Relaxed structures: Pna21 ZnSiN2(010) on Pbcn BiVO4(010)

1 cell of ZnSiN2(010) on 1 of BiVO4(010), with [001] along [100]; the film is strained by +0.5% and −0.1% in the plane and −0.1% along its normal. The learned potential PET-MAD placed the film on the substrate, for up to three pairs of terminations. DFT then relaxed up to 6 Å on each side of the interface, with the rest of the substrate held and the rest of the film rigid, and the same atoms of each slab alone.

The interface (8 Bi, 24 N, 32 O, 12 Si, 8 V and 12 Zn atoms), relaxed in r2SCAN+rVV10:
96
Lattice="5.0138 0 0 0 5.2567 0 0 0 56" pbc="T T F"
O 3.266 0.197 7.339
O 1.741 2.43 7.346
V 2.506 1.311 8.295
Bi 0.001 3.939 8.314
O 1.23 0.415 9.213
O 3.788 2.207 9.207
O 1.199 3.08 10.059
O 3.816 4.799 10.056
V 2.506 3.944 10.896
Bi 0 1.316 11.006
O 3.222 2.84 11.929
O 1.792 5.048 11.93
O 4.276 0.214 13.285
O 0.737 2.415 13.285
Bi 2.507 3.942 14.18
V 0 1.314 14.333
O 1.279 0.438 15.189
O 3.735 2.19 15.189
O 1.279 3.066 15.998
O 3.735 4.819 15.998
V 0 3.942 16.854
Bi 2.507 1.314 17.006
O 4.276 2.842 17.901
O 0.737 5.043 17.901
O 3.244 0.214 19.248
O 1.769 2.415 19.248
Bi 0 3.942 20.143
V 2.507 1.314 20.295
O 1.228 0.438 21.151
O 3.786 2.19 21.151
O 1.228 3.066 21.96
O 3.786 4.819 21.96
V 2.507 3.942 22.816
Bi 0 1.314 22.969
O 3.244 2.842 23.864
O 1.769 5.043 23.864
O 4.291 0.129 25.179
O 0.648 2.361 25.239
Bi 2.743 4.041 26.135
V 5.01 1.248 26.268
O 1.423 0.549 27.045
O 3.756 2.205 27.087
O 3.891 4.876 27.829
O 1.082 3.237 28.396
Bi 2.674 1.137 28.734
V 0.145 3.984 29.543
O 0.57 0.372 29.787
O 3.434 3.596 30.04
N 0.892 3.241 31.125
Zn 0.071 1.411 31.425
Si 2.618 3.104 31.395
N 3.105 1.471 31.572
N 3.084 4.096 32.742
Si 2.609 0.512 32.907
Zn 0.108 3.97 32.879
N 0.869 0.59 33.075
N 3.371 1.168 34.33
Si 0.093 1.265 34.477
Zn 2.614 3.062 34.462
N 0.575 2.946 34.617
N 0.578 0.31 35.86
Zn 2.607 0.432 36.036
Si 0.098 3.891 36.018
N 3.376 3.8 36.184
N 0.867 3.209 37.416
Zn 0.099 1.319 37.575
Si 2.603 3.123 37.581
N 3.079 1.447 37.746
N 3.08 4.075 38.972
Si 2.603 0.495 39.139
Zn 0.1 3.948 39.144
N 0.867 0.583 39.301
N 3.374 1.174 40.536
Si 0.096 1.26 40.7
Zn 2.609 3.064 40.694
N 0.574 2.936 40.867
N 0.574 0.308 42.09
Zn 2.609 0.435 42.263
Si 0.096 3.889 42.257
N 3.374 3.8 42.422
N 0.867 3.209 43.656
Zn 0.099 1.323 43.801
Si 2.605 3.123 43.823
N 3.082 1.446 43.976
N 3.077 4.069 45.218
Zn 0.097 3.969 45.34
Si 2.601 0.493 45.364
N 0.859 0.602 45.524
N 3.367 1.163 46.773
Si 0.087 1.262 46.949
Zn 2.599 3.014 47.011
N 0.591 2.926 47.118
Si 4.891 4.044 48.197
N 0.593 0.307 48.297
Zn 2.505 0.2 48.37
N 3.356 3.779 48.684

The strained slab of Pna21 ZnSiN2(010) alone (24 N, 12 Si and 12 Zn atoms), relaxed in r2SCAN+rVV10:
48
Lattice="5.0138 0 0 0 5.2567 0 0 0 30.72" pbc="T T F"
N 0.825 3.228 6.594
Zn 5.007 1.534 6.897
N 3.086 1.452 6.981
Si 2.367 2.969 7.065
N 3.085 4.083 8.153
Si 2.582 0.492 8.323
Zn 0.078 3.996 8.262
N 0.85 0.588 8.506
N 3.354 1.149 9.751
Si 0.08 1.259 9.911
Zn 2.592 3.038 9.935
N 0.557 2.939 10.06
N 0.562 0.305 11.3
Zn 2.592 0.428 11.472
Si 0.086 3.885 11.453
N 3.362 3.797 11.624
N 0.853 3.207 12.857
Zn 0.086 1.316 13.015
Si 2.589 3.12 13.021
N 3.065 1.444 13.187
N 3.066 4.072 14.413
Si 2.59 0.492 14.579
Zn 0.086 3.945 14.584
N 0.853 0.58 14.742
N 3.36 1.171 15.977
Si 0.083 1.258 16.141
Zn 2.595 3.062 16.135
N 0.561 2.933 16.308
N 0.56 0.305 17.53
Zn 2.596 0.432 17.703
Si 0.083 3.886 17.698
N 3.361 3.798 17.863
N 0.853 3.207 19.096
Zn 0.086 1.32 19.242
Si 2.592 3.12 19.263
N 3.068 1.444 19.417
N 3.064 4.066 20.659
Si 2.587 0.49 20.804
Zn 0.083 3.967 20.78
N 0.845 0.599 20.965
N 3.353 1.16 22.214
Si 0.073 1.259 22.389
Zn 2.586 3.011 22.451
N 0.578 2.924 22.559
Si 4.878 4.041 23.637
N 0.579 0.304 23.738
Zn 2.491 0.197 23.811
N 3.342 3.776 24.125

The interface (8 Bi, 24 N, 32 O, 12 Si, 8 V and 12 Zn atoms), relaxed in r2SCAN+rVV10:
96
Lattice="5.0138 0 0 0 5.2567 0 0 0 56" pbc="T T F"
O 3.266 0.197 7.307
O 1.741 2.43 7.314
V 2.506 1.311 8.263
Bi 0.001 3.939 8.282
O 1.23 0.415 9.181
O 3.788 2.207 9.175
O 1.199 3.08 10.027
O 3.816 4.799 10.024
V 2.506 3.944 10.864
Bi 0 1.316 10.974
O 3.222 2.84 11.897
O 1.792 5.048 11.898
O 4.276 0.214 13.253
O 0.737 2.415 13.253
Bi 2.507 3.942 14.148
V 0 1.314 14.301
O 1.279 0.438 15.157
O 3.735 2.19 15.157
O 1.279 3.066 15.966
O 3.735 4.819 15.966
V 0 3.942 16.822
Bi 2.507 1.314 16.974
O 4.276 2.842 17.869
O 0.737 5.043 17.869
O 3.244 0.214 19.216
O 1.769 2.415 19.216
Bi 0 3.942 20.111
V 2.507 1.314 20.263
O 1.228 0.438 21.119
O 3.786 2.19 21.119
O 1.228 3.066 21.928
O 3.786 4.819 21.928
V 2.507 3.942 22.784
Bi 0 1.314 22.937
O 3.244 2.842 23.831
O 1.769 5.043 23.831
O 4.269 0.186 25.161
O 0.765 2.388 25.163
Bi 2.501 3.92 26.033
V 5.002 1.297 26.204
O 3.698 2.175 26.98
O 1.257 0.417 27.063
O 1.161 3.01 27.901
O 3.872 4.777 27.948
Bi 2.369 1.365 28.93
V 4.991 3.879 28.858
O 4.074 2.83 29.776
O 1.072 4.835 29.894
N 1.489 1.9 31.095
Si 0.831 0.357 31.422
N 4.162 0.253 31.563
Zn 3.402 2.085 31.578
N 1.662 4.82 32.715
Zn 0.928 2.951 32.8
Si 3.403 4.795 32.912
N 3.924 3.138 33.135
N 3.862 0.479 34.326
Zn 0.893 0.333 34.465
Si 3.401 2.156 34.498
N 1.659 2.235 34.61
N 4.17 2.83 35.888
Si 0.895 2.909 36.021
Zn 3.402 4.72 36.032
N 1.371 4.585 36.187
N 1.374 1.955 37.415
Si 0.896 0.28 37.583
Zn 3.409 2.083 37.588
N 4.174 0.191 37.748
N 1.667 4.857 38.981
Zn 0.899 2.966 39.14
Si 3.403 4.771 39.146
N 3.879 3.094 39.311
N 3.88 0.466 40.537
Zn 0.9 0.338 40.709
Si 3.403 2.142 40.704
N 1.667 2.23 40.867
N 4.174 2.822 42.101
Si 0.896 2.908 42.265
Zn 3.409 4.712 42.259
N 1.374 4.584 42.432
N 1.374 1.955 43.655
Si 0.894 0.28 43.824
Zn 3.408 2.085 43.819
N 4.169 0.197 43.978
N 1.659 4.868 45.229
Zn 0.899 2.98 45.332
Si 3.398 4.78 45.377
N 3.874 3.096 45.529
N 3.883 0.473 46.772
Si 3.423 2.141 46.944
Zn 0.888 0.384 47.024
N 1.683 2.217 47.111
Si 0.814 3.205 48.189
N 4.203 2.86 48.296
Zn 3.288 4.612 48.401
N 1.41 4.648 48.695

The strained slab of Pna21 ZnSiN2(010) alone (24 N, 12 Si and 12 Zn atoms), relaxed in r2SCAN+rVV10:
48
Lattice="5.0138 0 0 0 5.2567 0 0 0 30.72" pbc="T T F"
N 1.412 2.014 6.586
Zn 3.296 1.982 6.878
N 4.209 0.221 6.98
Si 0.82 0.565 7.079
N 1.69 4.833 8.165
Zn 0.897 2.996 8.263
Si 3.431 4.756 8.33
N 3.895 3.088 8.51
N 3.881 0.452 9.748
Zn 0.906 0.334 9.946
Si 3.406 2.135 9.903
N 1.668 2.224 10.055
N 4.178 2.811 11.302
Si 0.902 2.893 11.456
Zn 3.414 4.7 11.46
N 1.382 4.569 11.631
N 1.379 1.943 12.85
Si 0.901 0.268 13.018
Zn 3.414 2.071 13.023
N 4.179 0.179 13.183
N 1.672 4.845 14.416
Zn 0.904 2.954 14.575
Si 3.408 4.758 14.581
N 3.883 3.082 14.746
N 3.884 0.454 15.972
Zn 0.905 0.326 16.144
Si 3.408 2.13 16.139
N 1.672 2.218 16.302
N 4.179 2.81 17.536
Si 0.901 2.896 17.7
Zn 3.414 4.7 17.694
N 1.379 4.572 17.867
N 1.379 1.943 19.09
Si 0.899 0.268 19.259
Zn 3.413 2.073 19.253
N 4.174 0.185 19.413
N 1.663 4.856 20.663
Zn 0.904 2.968 20.767
Si 3.402 4.768 20.811
N 3.878 3.083 20.964
N 3.888 0.461 22.207
Si 3.428 2.129 22.379
Zn 0.893 0.372 22.459
N 1.687 2.205 22.546
Si 0.819 3.193 23.624
N 4.208 2.848 23.731
Zn 3.292 4.599 23.836
N 1.415 4.636 24.13
